Relaxed surfaces of La2TlO2 (I4/mmm)

Miller indices refer to the conventional cell with roughly a = 4.1 Å, c = 14.2 Å. A slab's termination, or an adsorbate's site, needn't be the most stable one. Unless it was free, the lattice is the bulk crystal's, which may come from another functional.

A (101) slab (24 La, 24 O and 12 Tl atoms), relaxed in r2SCAN:
60
Lattice="8.2432 0 0 4.119 14.5264 0 0 0 27.4967" pbc="T T F"
La 2.076 3.749 8.623
O 4.211 4.602 8.634
O 8.175 4.593 8.633
La 6.197 3.426 8.88
O 6.188 10.971 8.853
O 10.308 10.982 8.899
Tl 3.791 0.834 8.978
Tl 0.514 0.889 9.134
La 4.135 10.04 9.286
La 8.239 10.034 9.269
La 6.199 12.753 10.427
La 10.302 12.861 10.395
O 2.062 4.817 10.633
La 8.203 5.948 10.591
La 4.169 5.961 10.562
O 6.184 4.724 10.727
O 4.096 11.756 10.743
O 8.28 11.726 10.768
Tl 7.743 1.28 11.802
Tl 10.297 8.499 11.825
Tl 4.339 1.266 11.876
Tl 6.192 8.529 11.89
O 4.089 5.12 12.721
O 10.295 12.348 12.724
O 6.189 12.424 12.75
O 8.264 5.133 12.781
La 2.061 3.964 12.969
La 6.168 4.005 13.05
La 4.138 11.224 13.111
La 8.225 11.181 13.113
La 4.127 6.766 14.446
La 6.189 14.117 14.383
La 10.276 14.074 14.385
La 8.234 6.808 14.528
O 2.031 5.638 14.716
O 8.224 12.874 14.747
O 6.206 5.651 14.776
O 4.119 12.95 14.773
Tl 4.103 2.243 15.607
Tl 5.956 9.505 15.621
Tl 8.241 2.272 15.672
Tl 10.796 9.492 15.694
O 6.134 13.572 16.729
O 4.111 6.048 16.77
O 10.318 13.542 16.754
La 2.092 4.824 16.905
La 6.126 4.81 16.934
O 8.233 5.955 16.864
La 4.112 12.437 17.101
La 8.215 12.545 17.07
La 2.056 0.737 18.228
La 6.16 0.731 18.21
Tl 9.781 9.882 18.363
Tl 6.504 9.938 18.519
La 4.098 7.345 18.616
O 4.106 14.316 18.597
O 8.226 14.327 18.643
O 2.119 6.179 18.864
O 6.084 6.169 18.863
La 8.219 7.023 18.873

A (107) slab (24 La, 24 O and 12 Tl atoms), relaxed in r2SCAN:
60
Lattice="8.2432 0 0 2.0517 16.0189 0 0 0 25.8523" pbc="T T F"
La 4.125 4.328 7.912
La 8.247 4.328 7.912
O 4.125 6.563 8.272
O 8.246 6.563 8.272
O 2.063 4.646 8.828
O 6.185 4.646 8.828
Tl 4.118 13.11 8.762
Tl 8.24 13.11 8.762
La 2.064 7.011 9.309
La 6.186 7.011 9.309
O 4.125 2.628 9.498
O 8.247 2.628 9.498
La 4.126 0.257 9.582
La 8.248 0.257 9.582
Tl 4.122 10.075 9.991
Tl 8.244 10.075 9.991
O 2.065 0.768 10.519
O 6.187 0.768 10.519
La 2.065 3.186 10.801
La 6.186 3.186 10.801
La 2.056 12.613 11.454
La 6.178 12.613 11.454
O 2.057 15.012 11.536
O 6.179 15.012 11.536
Tl 4.123 5.84 12.175
Tl 8.244 5.84 12.175
O 4.121 13.208 12.505
O 8.243 13.208 12.505
La 4.118 15.612 12.626
La 8.24 15.612 12.626
La 2.058 8.807 13.226
La 6.179 8.807 13.226
O 2.055 11.212 13.347
O 6.177 11.212 13.347
Tl 4.123 2.56 13.678
Tl 8.245 2.56 13.678
O 4.119 9.407 14.316
O 8.24 9.407 14.316
La 4.119 11.807 14.399
La 8.241 11.807 14.399
La 2.06 5.215 15.051
La 6.181 5.215 15.051
O 2.059 7.633 15.333
O 6.181 7.633 15.333
Tl 2.054 14.345 15.861
Tl 6.175 14.345 15.861
La 4.12 8.143 16.27
La 8.241 8.143 16.27
O 4.121 5.773 16.354
O 8.242 5.773 16.354
La 2.06 1.389 16.543
La 6.182 1.389 16.543
O 2.061 3.754 17.025
O 6.182 3.754 17.025
Tl 2.057 11.31 17.091
Tl 6.179 11.31 17.091
O 4.121 1.838 17.581
O 8.243 1.838 17.581
La 4.121 4.073 17.94
La 8.242 4.073 17.94

A (102) slab (24 La, 24 O and 12 Tl atoms), relaxed in r2SCAN with the first 26 atoms held:
60
Lattice="8.2432 0 0 -0.0052 16.1858 0 0 0 26.2811" pbc="T T F"
Tl 2.065 2.845 11.367
Tl 6.186 2.845 11.367
O 2.063 6.892 11.367
O 6.185 6.892 11.367
O 2.061 14.984 11.367
O 6.182 14.984 11.367
La 0 16.011 11.975
La 4.122 16.011 11.975
La 2.062 12.908 12.533
La 6.184 12.908 12.533
O 0.004 5.842 13.141
O 4.126 5.842 13.141
Tl 0.003 9.888 13.141
Tl 4.124 9.888 13.141
O 0.001 13.935 13.141
O 4.123 13.935 13.141
La 2.065 6.869 13.748
La 6.186 6.869 13.748
La 0.005 3.766 14.307
La 4.127 3.766 14.307
Tl 2.067 0.746 14.914
Tl 6.189 0.746 14.914
O 2.066 4.792 14.914
O 6.188 4.792 14.914
O 2.063 12.885 14.914
O 6.185 12.885 14.914
O 6.186 0.549 7.802
O 2.064 0.707 7.831
La 4.17 1.567 8.304
La 8.201 1.567 8.305
Tl 6.183 4.304 8.396
La 2.059 14.818 9.054
La 6.181 14.755 9.063
O -0.001 15.831 9.539
O 4.124 15.832 9.539
O 0.01 7.987 9.702
O 4.116 7.988 9.701
Tl 0.041 11.912 9.745
Tl 4.085 11.911 9.749
La 6.184 8.922 10.133
La 2.062 8.936 10.188
La 4.143 5.911 10.767
La 8.227 5.908 10.767
La 4.143 13.868 15.515
La 8.227 13.865 15.514
La 2.065 10.84 16.092
La 6.187 10.855 16.149
Tl 0.044 7.864 16.534
Tl 4.083 7.864 16.538
O 0.011 11.787 16.58
O 4.116 11.788 16.579
O 0.002 3.943 16.742
O 4.128 3.944 16.742
La 2.068 4.956 17.227
La 6.189 5.021 17.218
Tl 6.187 15.466 17.887
La 4.174 2.02 17.973
La 8.204 2.021 17.974
O 2.067 2.879 18.448
O 6.188 3.038 18.477

A (105) slab (20 La, 20 O and 10 Tl atoms), relaxed in r2SCAN:
50
Lattice="8.2432 0 0 -2.0673 12.437 0 0 0 27.1804" pbc="T T F"
Tl 4.217 6.435 8.314
O 6.289 1.982 8.398
O 2.1 2.017 8.486
La 0.017 12.203 8.618
La 4.233 12.181 8.576
O 4.202 0.204 9.34
La 4.219 2.669 9.289
La 0.041 2.69 9.402
O 0.066 0.301 9.543
Tl 2.076 5.44 10.278
Tl 6.29 5.43 10.258
O 0.045 10.985 10.599
O 4.199 10.987 10.566
La 0.04 8.574 10.89
La 4.194 8.641 10.956
O 2.086 9.284 11.744
La 2.144 11.695 11.651
La 6.218 11.718 11.726
O 6.273 9.332 11.816
Tl 2.28 2.32 12.316
Tl 6.092 2.296 12.344
O 0.046 7.613 12.973
O 4.193 7.596 13.014
La 0.025 5.199 13.17
La 4.213 5.207 13.208
La 2.124 8.282 13.965
La 6.236 8.342 14.013
O 2.111 5.878 14.147
O 6.249 5.951 14.227
Tl 3.992 11.228 14.831
Tl 0.255 11.191 14.86
La -0.004 1.814 15.438
O 0.031 4.199 15.364
O 4.205 4.236 15.444
La 4.238 1.832 15.535
La 2.102 4.861 16.222
La 6.259 4.966 16.294
O 2.103 2.48 16.533
O 6.26 2.59 16.65
Tl 0.036 8.085 16.9
Tl 4.213 8.122 16.914
O 0.059 0.773 17.606
La 6.212 10.832 17.768
O 4.191 0.903 17.862
La 2.149 10.869 17.901
La 2.058 1.346 18.564
La 6.308 1.339 18.608
O 0.022 11.533 18.681
O 4.223 11.534 18.78
Tl 2.169 7.078 18.852

A (109) slab (32 La, 32 O and 16 Tl atoms, net moment 0.5 μB), relaxed in r2SCAN with the first 40 atoms held:
80
Lattice="8.2432 0 0 -2.0725 19.8118 0 0 0 28.7103" pbc="T T F"
O -0.007 15.767 11.835
O 4.115 15.767 11.835
Tl 0 4.897 12.197
Tl 4.122 4.897 12.197
La 2.057 11.489 12.167
La 6.179 11.489 12.167
La -0.008 18.116 12.227
La 4.114 18.116 12.227
O 2.056 13.838 12.559
O 6.177 13.838 12.559
O -0.004 11.909 13.283
O 4.118 11.909 13.283
Tl 0.003 1.038 13.646
Tl 4.124 1.038 13.646
La 2.06 7.631 13.616
La 6.181 7.631 13.616
La -0.005 14.257 13.676
La 4.116 14.257 13.676
O 2.058 9.979 14.008
O 6.18 9.979 14.008
O -0.001 8.05 14.732
O 4.12 8.05 14.732
La 2.062 3.772 15.065
La 6.184 3.772 15.065
La -0.003 10.399 15.125
La 4.119 10.399 15.125
Tl 2.054 16.992 15.095
Tl 6.176 16.992 15.095
O 2.061 6.121 15.457
O 6.182 6.121 15.457
O 0.001 4.192 16.181
O 4.123 4.192 16.181
Tl 2.057 13.133 16.544
Tl 6.179 13.133 16.544
La -0.008 19.726 16.514
La 4.114 19.726 16.514
La 0 6.54 16.574
La 4.122 6.54 16.574
O 2.063 2.262 16.906
O 6.185 2.262 16.906
La 0.009 3.484 8.032
La 4.119 3.484 8.031
O 0.002 5.719 8.414
O 4.12 5.72 8.414
O 2.058 3.808 9.027
O 6.179 3.8 9.01
La 2.046 19.366 9.337
La 6.178 19.364 9.341
La 2.062 6.179 9.446
La 6.184 6.172 9.443
O 0.004 1.843 9.676
O 4.124 1.843 9.676
O 4.112 19.647 10.297
O -0.008 19.653 10.315
La 6.175 15.349 10.798
La 2.047 15.353 10.804
La 2.06 2.222 10.937
La 6.183 2.219 10.929
Tl 4.131 8.737 10.878
Tl -0.012 8.753 10.859
O 2.061 17.647 10.926
O 6.167 17.643 10.932
O 0.004 0.281 17.701
O 4.121 0.33 17.718
Tl 1.903 9.785 17.802
La 0.003 2.633 17.928
La 4.123 2.679 18.003
La -0.001 15.854 18.05
La 4.095 15.89 18.019
Tl -0.08 12.029 18.477
O -0.009 18.22 18.462
O 4.105 18.228 18.455
O 6.156 16.327 19.024
O 2.056 16.333 19.056
Tl 1.828 4.955 19.399
Tl 6.41 4.988 19.384
La 2.044 18.616 19.454
La 6.173 18.589 19.462
Tl 1.846 1.798 20.629
Tl 6.402 1.869 20.625

A (1 0 11) slab (36 La, 36 O and 18 Tl atoms, net moment 0.1 μB), relaxed in r2SCAN with the first 38 atoms held:
90
Lattice="8.2432 0 0 2.0465 23.7147 0 0 0 28.5823" pbc="T T F"
La 4.122 1.373 12.289
La 8.243 1.373 12.289
O 4.11 20.798 12.359
O 8.232 20.798 12.359
Tl 2.057 7.955 12.662
Tl 6.179 7.955 12.662
La 4.114 14.537 13.035
La 8.235 14.537 13.035
O 2.05 18.828 12.964
O 6.172 18.828 12.964
La 2.049 21.148 13.499
La 6.171 21.148 13.499
O 4.112 16.858 13.57
O 8.234 16.858 13.57
Tl 2.06 4.015 13.872
Tl 6.181 4.015 13.872
La 4.116 10.598 14.245
La 8.238 10.598 14.245
O 2.053 14.888 14.175
O 6.175 14.888 14.175
La 2.052 17.208 14.71
La 6.173 17.208 14.71
O 4.115 12.918 14.78
O 8.237 12.918 14.78
Tl 2.062 0.076 15.083
Tl 6.184 0.076 15.083
O 2.056 10.948 15.385
O 6.177 10.948 15.385
La 4.119 6.658 15.456
La 8.241 6.658 15.456
La 2.054 13.268 15.92
La 6.176 13.268 15.92
O 4.118 8.978 15.991
O 8.239 8.978 15.991
Tl 4.111 19.85 16.293
Tl 8.233 19.85 16.293
O 2.058 7.008 16.596
O 6.18 7.008 16.596
Tl 4.777 21.126 7.678
Tl 3.806 0.158 7.882
Tl 2.415 23.529 8.029
Tl 2.221 20.2 9.003
La 6.17 2.689 9.439
La 2.062 2.753 9.445
O 6.176 4.949 9.982
O 2.057 4.961 10.083
O 4.119 3.017 10.487
O 8.237 3.009 10.466
Tl 1.817 15.493 10.528
Tl 6.417 15.47 10.508
La 8.234 22.442 10.592
La 4.119 22.475 10.746
O 6.178 1.024 11.049
O 2.062 1.09 11.111
La 4.156 5.323 11.082
La 8.199 5.316 11.08
Tl 2.332 12.161 11.622
Tl 5.909 12.171 11.625
O 2.022 22.769 11.717
O 6.195 22.758 11.72
La 4.094 18.437 11.838
La 8.26 18.463 11.841
La 8.201 2.641 16.596
La 4.163 2.655 16.6
La 2.049 9.318 17.051
La 6.199 9.323 17.052
O 4.103 5.036 17.277
O 8.263 5.001 17.273
Tl 4.098 15.916 17.386
Tl 8.242 15.922 17.385
La 2.026 22.415 17.728
La 6.187 22.406 17.71
O 2.054 3.029 17.872
O 6.195 3.052 17.964
La 6.184 5.328 18.236
La 2.054 5.307 18.272
O 4.113 1.024 18.431
O 8.254 1.035 18.475
La 2.047 18.375 18.981
La 6.171 18.366 18.974
O 4.112 22.724 18.951
O 8.228 22.706 19.002
La 2.075 1.293 19.443
La 6.168 1.268 19.444
O 2.037 20.723 19.533
O 6.168 20.714 19.507
O 4.11 18.782 20.019
O 8.227 18.773 20.029
La 4.119 20.998 20.519
La 8.224 20.981 20.551

A (1 0 11) slab (36 La, 36 O and 18 Tl atoms, net moment 1.8 μB), relaxed in r2SCAN with the first 38 atoms held:
90
Lattice="8.2432 0 0 2.0465 23.7147 0 0 0 28.5823" pbc="T T F"
La 4.122 1.373 12.289
La 8.243 1.373 12.289
O 4.11 20.798 12.359
O 8.232 20.798 12.359
Tl 2.057 7.955 12.662
Tl 6.179 7.955 12.662
La 4.114 14.537 13.035
La 8.235 14.537 13.035
O 2.05 18.828 12.964
O 6.172 18.828 12.964
La 2.049 21.148 13.499
La 6.171 21.148 13.499
O 4.112 16.858 13.57
O 8.234 16.858 13.57
Tl 2.06 4.015 13.872
Tl 6.181 4.015 13.872
La 4.116 10.598 14.245
La 8.238 10.598 14.245
O 2.053 14.888 14.175
O 6.175 14.888 14.175
La 2.052 17.208 14.71
La 6.173 17.208 14.71
O 4.115 12.918 14.78
O 8.237 12.918 14.78
Tl 2.062 0.076 15.083
Tl 6.184 0.076 15.083
O 2.056 10.948 15.385
O 6.177 10.948 15.385
La 4.119 6.658 15.456
La 8.241 6.658 15.456
La 2.054 13.268 15.92
La 6.176 13.268 15.92
O 4.118 8.978 15.991
O 8.239 8.978 15.991
Tl 4.111 19.85 16.293
Tl 8.233 19.85 16.293
O 2.058 7.008 16.596
O 6.18 7.008 16.596
Tl 8.906 21.12 7.68
Tl 7.928 0.165 7.885
Tl 6.536 23.534 8.028
Tl 6.339 20.206 8.998
La 2.049 2.709 9.428
La 6.183 2.753 9.466
O 6.179 4.99 10.008
O 2.055 4.936 10.064
O 4.104 3.017 10.47
O 8.254 3.022 10.49
Tl 1.817 15.461 10.508
Tl 6.433 15.466 10.511
La 4.113 22.449 10.6
La 8.24 22.472 10.745
O 2.057 1.055 11.06
O 6.185 1.063 11.088
La 4.133 5.324 11.086
La 8.224 5.33 11.09
Tl 2.332 12.17 11.614
Tl 5.907 12.154 11.628
O 2.078 22.757 11.713
O 6.138 22.769 11.709
La 8.214 18.449 11.834
La 4.137 18.448 11.85
La 4.128 2.634 16.608
La 8.234 2.648 16.613
La 2.077 9.319 17.053
La 6.169 9.318 17.052
O 4.093 4.998 17.27
O 8.271 5.036 17.278
Tl 4.116 15.915 17.385
Tl 8.223 15.914 17.383
La 2.058 22.406 17.71
La 6.15 22.414 17.726
O 6.172 3.019 17.944
O 2.066 3.062 17.914
La 6.173 5.305 18.215
La 2.062 5.333 18.287
O 8.223 1.022 18.444
O 4.137 1.032 18.482
La 2.049 18.363 18.973
La 6.166 18.37 18.979
O 4.105 22.705 19.002
O 8.231 22.712 18.964
La 2.046 1.276 19.418
La 6.192 1.266 19.478
O 2.044 20.708 19.51
O 6.159 20.716 19.532
O 4.103 18.768 20.026
O 8.229 18.772 20.018
La 4.101 20.98 20.547
La 8.237 20.985 20.526
